Relaxed structures from a DFT study of these cases:
- Mg on Ga's site with added H near the interface of amorphous Al2O3 on amorphous InGaZnO4
- Mg on Ga's site near the interface of amorphous Al2O3 on amorphous InGaZnO4

They can include metastable forms and reference structures, such as a clean host or a free molecule. Learned potentials proposed many of the starting structures, and made any amorphous part.

A periodic cell (Al52Ga19In20MgO158Zn20, net moment 1 μB), relaxed in HSE06:
270
Lattice="11 0 0 0 11 0 0 0 25.6374" pbc="T T T"
O 7.581 9.459 0.222
O 0.269 9.909 0.248
Ga 8.296 3.742 0.307
In 2.585 3.946 0.474
Zn 6.904 0.22 0.641
Zn 3.55 0.532 0.654
O 5.698 7.196 0.658
Ga 5.687 5.308 1.069
O 8.971 5.32 1.077
In 10.94 6.133 1.134
In 3.566 7.504 1.078
O 1.382 7.702 1.117
In 9.406 9.069 1.063
O 5.862 3.212 1.179
O 3.836 5.384 1.285
O 3.057 2.205 1.609
O 9.065 2.677 1.628
Zn 10.976 2.887 1.626
O 3.343 9.79 1.559
O 0.385 0.96 1.74
Zn 1.467 9.626 1.844
O 0.894 4.487 2.19
O 5.806 0.28 2.302
O 9.661 7.517 2.533
O 8.817 10.541 2.515
Ga 5.82 2.089 2.572
O 6.365 5.558 2.867
Zn 8.43 5.782 2.931
Ga 10.384 0.273 3.104
O 4.248 7.691 3.1
Ga 2.836 2 3.402
In 4.284 9.868 3.438
Zn 8.827 2.827 3.532
O 0.427 9.711 3.521
O 1.093 6.736 3.755
O 7.144 2.009 3.867
O 4.588 2.639 3.868
Zn 4.976 4.646 3.973
Ga 1.357 4.883 3.958
Ga 10.746 7.969 3.97
O 2.89 0.314 4.058
In 7.386 10.875 4.173
O 1.654 2.998 4.344
O 9.251 4.528 4.269
In 5.981 7.308 4.303
Zn 2.892 7.137 4.38
O 6.039 9.354 4.353
O 10.102 1.428 4.507
O 3.204 5.175 4.576
O 7.844 6.891 5.058
Zn 1.645 10.194 5.069
O 3.023 8.863 5.227
Ga 5.665 2.346 5.503
O 6.121 4.163 5.534
O 8.742 10.046 5.541
Zn 0.087 2.911 5.623
O 10.585 8.073 5.763
O 0.81 4.863 5.862
O 6.423 0.759 5.952
In 8.192 4.984 5.96
O 5.019 6.877 6.161
In 2.741 3.954 6.322
In 9.77 0.487 6.55
O 4.092 2.257 6.589
In 8.613 8.218 6.623
Zn 0.214 6.485 6.691
O 0.807 10.68 6.762
O 9.686 2.558 7.035
O 1.426 2.473 7.14
In 3.871 8.32 7.058
Zn 2.691 0.902 7.337
Zn 5.596 5.408 7.367
O 9.341 6.271 7.385
O 1.725 7.627 7.622
O 4.014 10.357 7.671
O 7.385 4.382 7.78
In 6.22 10.807 7.769
O 3.935 4.515 7.93
O 6.977 8.808 7.861
Ga 0.808 9.241 7.947
O 8.358 0.383 8.165
In 8.052 2.521 8.512
Ga 4.429 2.778 8.477
O 6.04 1.858 8.634
O 10.086 8.999 8.599
In 0.173 2.98 8.748
Zn 8.494 5.47 9.021
O 4.143 8.105 9.218
O 3.179 1.528 9.258
O 5.952 6.082 9.258
O 1.878 9.755 9.403
O 10.873 1.063 9.505
Zn 2.223 7.184 9.477
O 9.402 3.762 9.637
Ga 3.778 9.9 9.65
In 6.364 8.094 9.731
O 5.621 10.363 9.907
O 1.579 3.876 9.96
In 9.272 10.914 10.001
Ga 9.969 7.885 10.115
Zn 1.538 0.457 10.167
O 8.323 7.027 10.236
O 4.607 3.444 10.329
O 0.426 6.837 10.327
Ga 4.769 5.274 10.387
Zn 6.048 1.324 10.555
O 8.026 1.504 10.607
Ga 2.882 2.831 10.807
O 3.11 6.115 10.807
O 9.72 9.353 11.275
In 1.12 5.246 11.535
O 2.096 1.429 11.682
In 9.166 2.831 11.746
O 3.436 9.541 11.665
Mg 4.21 7.531 11.848
O 6.003 8.488 11.934
O 5.485 5.912 12.008
Zn 7.547 6.261 12.002
O 5.242 1.226 12.262
O 10.89 3.729 12.295
Zn 5.167 10.306 12.332
O 2.97 4.111 12.39
O 8.1 4.501 12.401
O 10.131 1.099 12.795
Ga 0.948 1.286 13.074
Ga 9.818 8.912 13.079
O 8.345 7.715 13.236
O 0.587 8.304 13.321
Ga 2.379 9.182 13.252
Zn 4.462 4.958 13.403
O 3.254 7.5 13.474
O 0.815 5.579 13.616
Ga 5.952 2.025 13.706
Ga 6.716 8.424 13.736
O 7.809 2.189 13.805
O 1.566 10.759 13.897
O 5.885 3.82 14.033
Al 0.089 4.039 14.081
Al 7.757 4.059 14.07
O 6.317 10.187 14.068
O 1.1 2.599 14.295
Al 0.766 7.017 14.543
O 9.518 9.922 14.567
In 9.306 1.037 14.787
O 9.461 3.909 14.838
O 7.465 5.583 15.04
O 3.194 9.313 15.106
O 5.794 7.628 15.224
O 4.148 5.74 15.268
Al 3.659 7.568 15.272
O 5.342 1.45 15.392
O 10.272 7.223 15.471
Al 1.983 10.454 15.646
O 2.008 6.825 15.74
Al 6.21 10.928 15.667
O 3.104 3.443 15.833
Al 5.834 5.744 15.84
Al 8.727 6.469 15.959
Al 9.894 8.94 15.996
Al 1.433 2.559 16.068
O 0.692 4.298 16.071
Al 2.471 5.093 16.066
O 7.848 0.321 16.226
O 2.246 1.024 16.303
O 10.541 1.912 16.383
Al 4.624 2.787 16.408
O 8.277 8.199 16.368
O 0.5 9.661 16.363
Al 9.83 3.597 16.65
O 5.752 4.14 16.772
O 5.587 9.75 16.802
Al 6.587 8.225 16.929
O 8.087 2.846 17.22
O 8.957 5.182 17.181
O 3.978 7.678 17.271
O 6.644 6.404 17.388
Al 7.299 4.376 17.601
O 2.753 10.186 17.691
Al 7.919 1.188 17.764
O 2.534 5.24 17.84
Al 4.216 9.321 17.817
O 4.307 1.961 17.923
O 1.545 2.603 18.05
Al 2.65 1.074 18.134
Al 1.004 9.599 18.083
Al 2.757 6.902 18.318
O 10.334 3.532 18.479
O 6.508 0.57 18.64
Al 1.171 4.334 18.623
O 1.397 7.966 18.568
O 10.226 9.115 18.586
O 9.351 0.844 18.737
Al 10.914 1.82 18.666
O 6.79 8.52 18.711
O 0.891 0.229 18.827
O 0.134 5.767 18.896
Al 7.23 6.803 19.147
Al 9.474 5.069 19.21
O 7.489 4.76 19.322
Al 10.714 7.46 19.286
O 8.965 6.848 19.35
Al 5.134 1.535 19.459
O 4.574 9.363 19.612
Al 9.499 10.331 19.647
Al 6.401 9.99 19.774
O 3.354 0.91 19.875
O 3.487 6.753 19.93
O 1.897 4.261 20.333
O 0.471 1.935 20.449
O 5.976 6.409 20.354
O 6 2.824 20.45
O 8.009 10.211 20.498
Al 0.991 0.214 20.717
Al 4.864 7.784 20.727
Al 6.174 4.643 20.781
O 2.086 9.775 20.85
O 5.58 0.374 20.866
O 9.79 4.713 20.939
Al 3.775 10.494 20.924
Al 2.969 5.495 21.044
O 0.125 7.492 21.012
O 10.454 10.398 21.082
O 6.214 8.809 21.441
Al 1.321 3.023 21.47
O 4.391 4.591 21.634
Al 6.607 1.679 21.807
Al 0.072 5.794 21.806
Al 1.68 8.185 21.771
O 3.631 8.242 22.002
O 1.842 6.29 22.144
Al 7.606 9.638 22.117
O 8.274 2.354 22.242
O 7.201 4.865 22.302
Al 8.886 4.208 22.385
O 1.009 0.484 22.527
O 2.705 2.468 22.497
O 0.454 3.987 22.635
O 3.875 10.945 22.74
Al 4.159 3.38 22.907
Al 10.619 10.253 22.864
O 6.999 0.117 22.996
O 9.065 9.084 22.975
O 5.622 2.409 23.119
O 9.797 5.95 23.079
Al 2.477 0.862 23.297
O 0.776 8.872 23.275
O 5.046 6.456 23.622
Al 4.151 7.915 23.633
Al 6.59 5.76 23.712
Al 5.358 10.836 23.711
Al 9.285 7.472 23.75
Al 8.706 1.728 23.857
O 9.999 0.533 24.174
O 9.318 3.547 24.196
O 7.592 7.163 24.193
O 5.37 9.134 24.238
Al 0.103 3.92 24.323
O 4.072 3.48 24.674
O 2.833 8.043 24.765
O 2.139 0.532 24.953
Al 5.722 2.648 25.015
Al 1.047 8.402 25.011
O 6.691 4.61 25.104
O 5.197 0.813 25.2
O 7.51 1.958 25.169
O 1.002 5.119 25.219
O 10.268 7.669 25.22
Al 6.555 8.214 25.189
O 0.565 2.564 25.342
Al 0.437 0.737 25.501

A periodic cell (Al52Ga19In20MgO158Zn20, charge -1), relaxed in HSE06:
270
Lattice="11 0 0 0 11 0 0 0 25.6374" pbc="T T T"
O 7.585 9.467 0.241
O 0.267 9.901 0.236
Ga 8.287 3.743 0.286
In 2.586 3.94 0.49
Zn 6.844 0.221 0.576
O 5.701 7.184 0.631
Zn 3.613 0.516 0.677
O 8.978 5.325 1.031
Ga 5.687 5.301 1.083
In 10.955 6.116 1.132
In 3.578 7.514 1.077
O 1.386 7.689 1.101
In 9.412 9.067 1.1
O 5.875 3.224 1.172
O 3.834 5.395 1.286
O 3.352 9.736 1.537
O 3.066 2.203 1.606
O 9.052 2.677 1.592
Zn 10.963 2.859 1.624
O 0.399 0.939 1.72
Zn 1.484 9.623 1.821
O 5.588 0.32 2.097
O 0.896 4.448 2.186
O 9.703 7.483 2.53
Ga 5.822 2.063 2.551
O 8.875 10.462 2.634
O 6.389 5.57 2.869
Zn 8.44 5.755 2.885
Ga 10.443 0.268 3.127
O 4.352 7.711 3.097
Ga 2.895 1.975 3.403
In 4.395 9.887 3.381
Zn 8.821 2.797 3.514
O 0.481 9.684 3.51
O 1.163 6.691 3.715
O 7.154 1.89 3.813
O 4.636 2.63 3.877
O 2.962 0.279 4.042
Zn 5.033 4.653 4.017
Ga 1.373 4.829 3.959
Ga 10.82 7.921 3.951
O 9.206 4.524 4.222
Zn 2.971 7.097 4.348
In 6.075 7.372 4.315
O 6.192 9.441 4.29
O 10.089 1.489 4.418
O 1.701 2.942 4.354
In 7.64 10.899 4.431
O 3.23 5.137 4.568
Zn 1.723 10.112 5.021
O 7.92 6.947 5.094
O 3.106 8.803 5.217
Ga 5.705 2.31 5.527
O 6.18 4.117 5.54
Zn 0.097 2.724 5.632
O 10.698 8.028 5.741
O 0.798 4.773 5.827
In 8.226 5.013 5.941
O 8.93 10.13 5.861
O 6.628 0.847 6.088
O 5.102 6.797 6.123
In 2.748 3.886 6.29
O 4.103 2.184 6.548
Zn 0.308 6.42 6.671
In 8.747 8.199 6.709
O 0.994 10.62 6.767
In 3.985 8.244 7.043
O 9.728 2.439 7.137
In 9.947 0.334 7.188
Zn 2.759 0.784 7.181
O 1.459 2.417 7.155
Zn 5.612 5.314 7.381
O 9.437 6.221 7.362
O 4.204 10.295 7.5
O 1.846 7.51 7.583
O 7.45 4.409 7.778
Ga 0.924 9.103 7.846
O 3.937 4.409 7.912
O 7.024 8.77 7.859
In 6.353 10.799 7.857
O 10.186 8.887 8.446
In 8.039 2.541 8.535
Ga 4.332 2.665 8.512
O 8.349 0.35 8.566
O 6.025 1.903 8.639
In 0.239 2.986 8.769
Zn 8.568 5.502 9
O 3.273 1.145 9.139
O 4.235 8.222 9.192
O 10.866 0.939 9.318
O 5.894 6.03 9.253
O 1.941 9.641 9.347
Ga 3.853 10.087 9.443
O 9.467 3.806 9.622
Zn 2.222 7.408 9.556
In 6.349 8.058 9.701
Zn 1.582 0.43 10.021
O 1.623 3.824 10.008
O 5.645 10.445 9.966
Ga 9.98 7.944 10.071
O 8.329 7.052 10.2
O 4.495 3.372 10.343
Ga 4.683 5.247 10.38
O 0.428 6.896 10.382
In 9.299 0.239 10.541
Zn 5.963 1.458 10.578
O 7.913 1.803 10.714
O 3.107 6.222 10.74
Ga 2.845 2.952 11.158
O 9.709 9.362 11.279
O 2.046 1.372 11.597
In 1.258 5.308 11.601
In 9.163 3.115 11.69
O 3.413 9.52 11.714
Mg 4.197 7.546 11.85
O 6.012 8.465 11.935
O 5.444 5.887 11.986
Zn 7.449 6.357 11.981
Zn 5.135 10.318 12.242
O 5.195 1.253 12.301
O 10.961 3.706 12.303
O 10.067 1.038 12.482
O 8.119 4.664 12.482
O 2.843 4.116 12.553
Ga 0.874 1.249 12.965
Ga 9.806 8.898 13.081
Ga 2.366 9.172 13.238
O 8.321 7.752 13.274
Zn 4.367 4.905 13.368
O 0.56 8.315 13.363
O 3.218 7.467 13.481
O 0.676 5.615 13.642
Ga 5.948 2.046 13.718
Ga 6.681 8.457 13.744
O 7.816 2.219 13.812
O 1.503 10.76 13.852
O 5.882 3.847 14.04
Al 0.069 4.029 14.094
Al 7.736 4.099 14.1
O 6.297 10.217 14.062
O 0.808 2.414 14.342
O 9.52 9.999 14.538
Al 0.713 7.032 14.583
In 9.299 1.099 14.787
O 9.429 3.889 14.861
O 7.445 5.601 15.082
O 3.121 9.304 15.112
O 5.752 7.633 15.222
O 4.106 5.731 15.288
Al 3.612 7.556 15.264
O 5.337 1.471 15.404
O 10.23 7.276 15.521
Al 1.909 10.466 15.588
Al 6.197 10.942 15.664
O 3.052 3.406 15.797
Al 5.793 5.744 15.823
O 1.968 6.811 15.761
O 0.676 4.27 16.02
Al 2.452 5.072 16.045
Al 8.685 6.515 15.994
Al 9.84 9.001 15.987
Al 1.381 2.528 16.066
O 7.836 0.341 16.224
O 2.205 1.004 16.3
Al 4.587 2.793 16.402
O 8.221 8.257 16.357
O 0.452 9.698 16.363
O 10.48 1.902 16.483
Al 9.786 3.607 16.669
O 5.707 4.152 16.781
O 5.549 9.768 16.793
Al 6.531 8.234 16.92
O 8.047 2.873 17.235
O 8.941 5.205 17.194
O 3.955 7.687 17.268
O 6.627 6.412 17.384
Al 7.26 4.41 17.598
O 2.726 10.198 17.731
Al 7.891 1.207 17.765
O 2.505 5.227 17.825
Al 4.182 9.331 17.812
O 4.269 1.967 17.917
O 1.519 2.606 18.039
Al 2.618 1.072 18.131
Al 0.981 9.614 18.077
Al 2.721 6.899 18.29
O 10.316 3.554 18.485
O 1.367 7.971 18.543
O 6.477 0.579 18.628
Al 10.874 1.824 18.634
Al 1.15 4.332 18.634
O 10.203 9.131 18.591
O 6.748 8.527 18.703
O 0.849 0.239 18.826
O 9.306 0.864 18.762
O 0.122 5.778 18.902
Al 7.206 6.82 19.145
Al 9.453 5.088 19.206
O 7.467 4.784 19.321
O 8.944 6.868 19.341
Al 10.696 7.475 19.278
Al 5.106 1.549 19.451
O 4.549 9.375 19.61
Al 9.482 10.347 19.65
Al 6.373 10.003 19.767
O 3.322 0.927 19.877
O 3.457 6.762 19.907
O 1.886 4.26 20.328
O 5.95 6.423 20.349
O 0.45 1.949 20.44
O 5.985 2.839 20.427
O 7.986 10.199 20.484
Al 0.966 0.23 20.714
Al 4.837 7.796 20.714
Al 6.155 4.657 20.775
O 2.055 9.78 20.837
O 5.561 0.392 20.855
O 9.771 4.729 20.933
Al 3.741 10.503 20.907
Al 2.95 5.506 21.028
O 0.105 7.506 21.004
O 10.428 10.421 21.09
O 6.186 8.821 21.438
Al 1.31 3.023 21.468
O 4.371 4.602 21.616
Al 6.595 1.698 21.79
Al 0.053 5.805 21.798
Al 1.661 8.194 21.765
O 3.607 8.243 21.992
O 1.822 6.296 22.129
Al 7.593 9.637 22.105
O 8.265 2.36 22.225
O 7.193 4.878 22.289
Al 8.875 4.215 22.379
O 1.006 0.492 22.528
O 2.696 2.477 22.5
O 0.441 3.994 22.625
O 3.853 10.939 22.713
Al 4.144 3.402 22.901
Al 10.606 10.26 22.868
O 6.987 0.122 22.969
O 9.05 9.086 22.969
O 5.621 2.455 23.088
O 9.785 5.961 23.074
Al 2.475 0.867 23.305
O 0.761 8.874 23.27
O 5.036 6.455 23.586
Al 4.144 7.913 23.621
Al 6.581 5.768 23.704
Al 5.344 10.827 23.664
Al 8.704 1.731 23.841
Al 9.278 7.48 23.755
O 9.991 0.532 24.163
O 9.315 3.546 24.177
O 7.582 7.173 24.184
O 5.37 9.136 24.228
Al 0.103 3.91 24.317
O 4.066 3.502 24.667
O 2.827 8.036 24.748
O 2.164 0.526 24.963
Al 5.719 2.669 24.988
Al 1.041 8.394 25.005
O 5.178 0.839 25.11
O 7.497 1.958 25.14
O 6.685 4.609 25.083
O 1.005 5.106 25.213
O 10.259 7.672 25.222
Al 6.56 8.224 25.189
O 0.562 2.55 25.326
Al 0.455 0.727 25.497

A periodic cell (Al52Ga19In20MgO158Zn20, net moment 1 μB), relaxed in HSE06:
270
Lattice="11 0 0 0 11 0 0 0 25.6374" pbc="T T T"
O 7.569 9.453 0.215
O 0.257 9.897 0.223
Ga 8.3 3.738 0.29
In 2.582 3.941 0.478
Zn 6.904 0.216 0.641
O 5.704 7.185 0.645
Zn 3.535 0.538 0.656
In 3.579 7.508 1.047
In 9.401 9.062 1.032
Ga 5.684 5.3 1.06
O 8.986 5.307 1.071
In 10.954 6.121 1.134
O 1.389 7.699 1.105
O 5.831 3.211 1.169
O 3.832 5.387 1.278
O 3.059 2.2 1.631
O 9.071 2.664 1.602
Zn 10.979 2.873 1.599
O 3.343 9.803 1.576
O 0.389 0.946 1.714
Zn 1.465 9.634 1.802
O 0.917 4.451 2.175
O 5.826 0.28 2.328
O 9.655 7.52 2.504
O 8.807 10.548 2.476
Ga 5.818 2.1 2.566
O 6.383 5.547 2.852
Zn 8.447 5.784 2.919
Ga 10.373 0.276 3.07
O 4.302 7.685 3.054
Ga 2.851 2.003 3.425
Zn 8.86 2.836 3.507
O 0.415 9.71 3.468
In 4.275 9.861 3.455
O 1.07 6.697 3.686
O 7.163 2.054 3.829
O 4.606 2.652 3.886
Ga 1.347 4.856 3.95
Ga 10.755 7.962 3.923
Zn 5.007 4.66 3.974
O 2.916 0.336 4.128
In 7.38 10.893 4.114
O 9.33 4.53 4.238
Zn 2.89 7.095 4.234
In 6.028 7.313 4.268
O 1.664 2.992 4.377
O 6.035 9.364 4.388
O 10.126 1.441 4.47
O 3.219 5.163 4.555
O 7.907 6.88 4.993
Zn 1.61 10.157 5.011
O 2.968 8.806 5.096
Ga 5.714 2.389 5.501
O 6.174 4.196 5.543
O 8.746 10.068 5.494
Zn 0.123 2.949 5.669
O 10.643 8.119 5.714
O 6.542 0.839 5.92
O 0.858 4.902 5.866
In 8.309 4.995 5.942
O 5.061 6.825 6.103
In 2.776 4.004 6.328
In 9.774 0.53 6.479
In 8.677 8.219 6.547
O 4.141 2.341 6.606
Zn 0.315 6.552 6.693
O 0.834 10.737 6.706
In 3.861 8.286 6.905
O 9.731 2.586 7.018
Zn 2.712 0.904 7.1
O 1.499 2.534 7.187
Zn 5.718 5.376 7.301
O 9.439 6.301 7.333
O 4.128 10.376 7.261
O 1.736 7.694 7.593
In 6.388 10.796 7.657
O 7.489 4.451 7.772
O 7.061 8.777 7.76
Ga 0.824 9.311 7.903
O 3.978 4.523 7.989
O 8.452 0.412 8.146
Ga 4.411 2.616 8.55
In 8.112 2.56 8.509
O 6.113 1.903 8.627
O 10.14 9.059 8.625
In 0.299 2.991 8.849
Zn 8.671 5.49 8.993
O 4.192 8.304 8.997
O 3.311 1.122 9.088
Ga 3.897 10.202 9.165
O 5.844 6.037 9.279
O 1.975 9.742 9.344
O 0.018 1.064 9.557
O 9.493 3.773 9.622
Zn 2.226 7.636 9.596
In 6.312 8.049 9.562
O 5.699 10.426 9.695
Ga 4.277 5.229 9.76
O 1.716 3.924 10.018
In 9.383 10.94 9.988
Ga 10.014 7.939 10.146
Zn 1.704 0.452 10.217
O 8.39 7.03 10.172
O 4.46 3.433 10.296
O 0.498 6.943 10.406
Zn 6.169 1.198 10.54
O 8.112 1.522 10.575
O 3.193 6.353 10.697
Ga 2.888 3.038 11.239
O 9.778 9.4 11.307
In 1.225 5.355 11.625
O 5.975 8.573 11.589
O 2.165 1.451 11.743
In 9.208 2.859 11.749
Mg 4.191 7.631 11.865
O 3.353 9.499 11.864
Zn 7.805 6.354 11.989
O 5.268 1.244 12.213
O 10.967 3.718 12.25
O 8.161 4.552 12.382
O 2.895 4.311 12.527
Zn 4.939 10.37 12.496
O 5.896 6.703 12.664
O 10.113 1.122 12.809
Ga 0.942 1.269 13.1
Ga 9.806 9.004 13.133
O 8.356 7.825 13.24
O 0.542 8.299 13.436
Ga 2.313 9.097 13.352
Zn 4.282 5.126 13.486
O 3.267 7.36 13.53
Ga 5.886 2.155 13.647
O 0.614 5.625 13.661
Ga 6.592 8.183 13.731
O 7.742 2.25 13.778
O 5.838 3.972 13.88
O 1.519 10.747 13.937
Al 0.059 4.013 14.045
Al 7.746 4.117 14.041
O 6.151 9.992 14.031
O 1.022 2.566 14.345
O 9.51 9.989 14.635
Al 0.658 7.003 14.661
In 9.26 1.108 14.799
O 9.444 3.836 14.835
O 7.474 5.595 15.071
O 3.108 9.245 15.144
O 5.284 1.451 15.295
Al 3.618 7.514 15.347
O 4.106 5.706 15.408
O 5.729 7.579 15.353
O 10.202 7.244 15.61
Al 6.13 10.884 15.58
Al 1.926 10.439 15.671
O 1.955 6.779 15.791
O 3.065 3.411 15.867
Al 5.821 5.713 15.863
Al 1.4 2.533 16.1
O 0.662 4.272 16.146
Al 2.437 5.056 16.129
Al 8.652 6.499 16.085
Al 9.831 8.977 16.065
O 7.745 0.34 16.167
O 2.23 1.002 16.323
O 10.519 1.884 16.448
Al 4.587 2.742 16.406
O 8.201 8.245 16.414
O 0.466 9.652 16.402
Al 9.829 3.587 16.666
O 5.76 4.076 16.736
O 5.529 9.77 16.806
Al 6.511 8.222 16.952
O 8.076 2.809 17.237
O 8.939 5.144 17.214
O 3.938 7.675 17.325
O 6.665 6.357 17.41
Al 7.282 4.327 17.617
Al 7.867 1.146 17.742
O 2.716 10.172 17.725
Al 4.182 9.322 17.846
O 4.299 1.914 17.92
O 2.516 5.214 17.895
O 1.526 2.571 18.079
Al 0.976 9.576 18.11
Al 2.625 1.052 18.152
Al 2.721 6.883 18.354
O 10.31 3.507 18.509
Al 10.869 1.786 18.645
Al 1.134 4.304 18.639
O 1.363 7.946 18.605
O 10.182 9.085 18.587
O 6.484 0.535 18.663
O 9.304 0.797 18.716
O 6.716 8.486 18.732
O 0.846 0.203 18.847
O 0.104 5.744 18.917
Al 9.445 5.039 19.22
Al 7.196 6.775 19.161
O 7.458 4.72 19.341
Al 10.678 7.434 19.297
O 8.93 6.824 19.354
Al 5.112 1.504 19.471
O 4.541 9.354 19.638
Al 9.467 10.307 19.649
Al 6.369 9.97 19.794
O 3.335 0.893 19.89
O 3.463 6.737 19.958
O 1.869 4.24 20.349
O 5.949 6.382 20.37
O 0.429 1.914 20.456
O 5.967 2.799 20.459
O 7.982 10.17 20.506
Al 0.949 0.2 20.725
Al 4.842 7.766 20.735
Al 6.15 4.617 20.788
O 5.56 0.352 20.889
O 9.76 4.696 20.95
O 2.048 9.763 20.858
Al 3.74 10.469 20.941
O 0.087 7.473 21.025
Al 2.944 5.47 21.058
O 10.418 10.38 21.09
Al 1.292 2.996 21.471
O 6.19 8.783 21.464
O 4.368 4.568 21.647
Al 6.588 1.659 21.807
Al 0.051 5.769 21.806
Al 1.652 8.166 21.768
O 3.605 8.247 22
O 1.819 6.279 22.15
Al 7.585 9.614 22.128
O 8.249 2.337 22.243
O 7.177 4.842 22.309
Al 8.861 4.187 22.389
O 0.978 0.465 22.54
O 2.68 2.445 22.5
O 0.439 3.974 22.633
O 3.853 10.928 22.753
Al 4.136 3.35 22.907
Al 10.592 10.231 22.868
O 6.995 0.103 23.007
O 9.048 9.065 22.986
O 5.598 2.376 23.126
O 9.784 5.921 23.093
Al 2.453 0.842 23.299
O 0.755 8.853 23.271
O 5.032 6.458 23.62
Al 4.144 7.921 23.621
Al 6.573 5.752 23.708
Al 9.279 7.45 23.748
Al 5.345 10.837 23.713
Al 8.679 1.703 23.854
O 9.974 0.516 24.179
O 9.304 3.526 24.194
O 7.583 7.151 24.185
O 5.36 9.133 24.239
Al 0.09 3.917 24.317
O 4.057 3.465 24.675
O 2.828 8.052 24.755
O 2.13 0.52 24.957
Al 5.706 2.634 25.016
Al 1.038 8.386 24.997
O 6.688 4.605 25.103
O 5.187 0.801 25.214
O 7.491 1.949 25.171
O 0.997 5.11 25.215
O 10.265 7.649 25.216
Al 6.55 8.207 25.175
O 0.563 2.554 25.321
Al 0.421 0.728 25.479
